Relaxed crystal structures

YB4 (P4/mbm), relaxed in revTPSS:
{"group": "P4/mbm", "cell": {"a": 7.076, "c": 3.998}, "sites": [["Y", "4g", 0.3163, 0.8163, 0], ["B", "4e", 0, 0, 0.2028], ["B", "4h", 0.0869, 0.5869, 0.5], ["B", "8j", 0.1765, 0.0385, 0.5]]}

ZrB4 (P4/mbm), relaxed in r2SCAN:
{"group": "P4/mbm", "cell": {"a": 6.911, "c": 3.922}, "sites": [["Zr", "4g", 0.3231, 0.8231, 0], ["B", "4e", 0, 0, 0.2006], ["B", "4h", 0.0861, 0.5861, 0.5], ["B", "8j", 0.1791, 0.0369, 0.5]]}

TiB4 (Immm), relaxed in r2SCAN:
{"group": "Immm", "cell": {"a": 3.019, "b": 5.04, "c": 5.641}, "sites": [["Ti", "2a", 0, 0, 0], ["B", "8l", 0, 0.1895, 0.3393]]}

TiB4 (P63/mmc), relaxed in r2SCAN:
{"group": "P6_3/mmc", "cell": {"a": 3.063, "c": 10.245}, "sites": [["Ti", "2c", "1/3", "2/3", 0.25], ["B", "4e", 0, 0, 0.0896], ["B", "4f", "1/3", "2/3", 0.6185]]}
